Relaxed crystal structures

SrRhBi (P21/c), relaxed in r2SCAN+rVV10:
{"group": "P2_1/c", "cell": {"a": 6.777, "b": 6.818, "c": 8.454, "beta": 123.52}, "sites": [["Sr", "4e", 0.2126, 0.139, 0.4209], ["Rh", "4e", 0.3712, 0.5934, 0.321], ["Bi", "4e", 0.2522, 0.6318, 0.5682]]}

MgRhP (Pnma), relaxed in r2SCAN+rVV10:
{"group": "Pnma", "cell": {"a": 6.362, "b": 3.881, "c": 7.111}, "sites": [["Mg", "4c", 0.019, 0.25, 0.1751], ["Rh", "4c", 0.1536, 0.25, 0.5623], ["P", "4c", 0.2845, 0.25, 0.8757]]}

MgRhBi (Pnma), relaxed in r2SCAN+rVV10:
{"group": "Pnma", "cell": {"a": 7.079, "b": 4.78, "c": 7.377}, "sites": [["Mg", "4c", -0.0406, 0.25, 0.2183], ["Rh", "4c", 0.1388, 0.25, 0.5347], ["Bi", "4c", 0.2667, 0.25, 0.888]]}

SrRhP (P21/c), relaxed in r2SCAN+rVV10:
{"group": "P2_1/c", "cell": {"a": 6.194, "b": 6.063, "c": 7.577, "beta": 116.54}, "sites": [["Sr", "4e", 0.188, 0.1351, 0.3674], ["Rh", "4e", 0.398, 0.6009, 0.3161], ["P", "4e", 0.2895, 0.6539, 0.5652]]}

MgRhBi (P42/mnm), relaxed in r2SCAN+rVV10:
{"group": "P4_2/mnm", "cell": {"a": 6.479, "c": 5.921}, "sites": [["Mg", "4f", 0.2131, 0.2131, 0], ["Rh", "4d", 0, 0.5, 0.25], ["Bi", "4g", 0.3161, 0.6839, 0]]}

SrRhBi (Pnma), relaxed in r2SCAN+rVV10:
{"group": "Pnma", "cell": {"a": 7.829, "b": 4.824, "c": 7.927}, "sites": [["Sr", "4c", -0.0117, 0.25, 0.1945], ["Rh", "4c", 0.1449, 0.25, 0.5667], ["Bi", "4c", 0.2981, 0.25, 0.8965]]}

MgRhP (P21/c), relaxed in r2SCAN+rVV10:
{"group": "P2_1/c", "cell": {"a": 5.341, "b": 5.134, "c": 7.303, "beta": 115.48}, "sites": [["Mg", "4e", 0.2065, 0.1093, 0.3862], ["Rh", "4e", 0.3808, 0.6128, 0.3021], ["P", "4e", 0.1994, 0.6101, 0.5332]]}

MgRhP (P63/mmc), relaxed in r2SCAN+rVV10:
{"group": "P6_3/mmc", "cell": {"a": 3.881, "c": 7.559}, "sites": [["Mg", "2a", 0, 0, 0], ["Rh", "2c", "1/3", "2/3", 0.25], ["P", "2d", "1/3", "2/3", 0.75]]}

SrRhP (Pnma), relaxed in r2SCAN+rVV10:
{"group": "Pnma", "cell": {"a": 7.096, "b": 4.172, "c": 9.02}, "sites": [["Sr", "4c", -0.011, 0.25, 0.2006], ["Rh", "4c", 0.1229, 0.25, 0.528], ["P", "4c", 0.2928, 0.25, 0.955]]}

CaRhP (Pnma), relaxed in r2SCAN+rVV10:
{"group": "Pnma", "cell": {"a": 6.816, "b": 4.084, "c": 7.407}, "sites": [["Ca", "4c", 0.0112, 0.25, 0.1827], ["Rh", "4c", 0.1407, 0.25, 0.5605], ["P", "4c", 0.294, 0.25, 0.894]]}
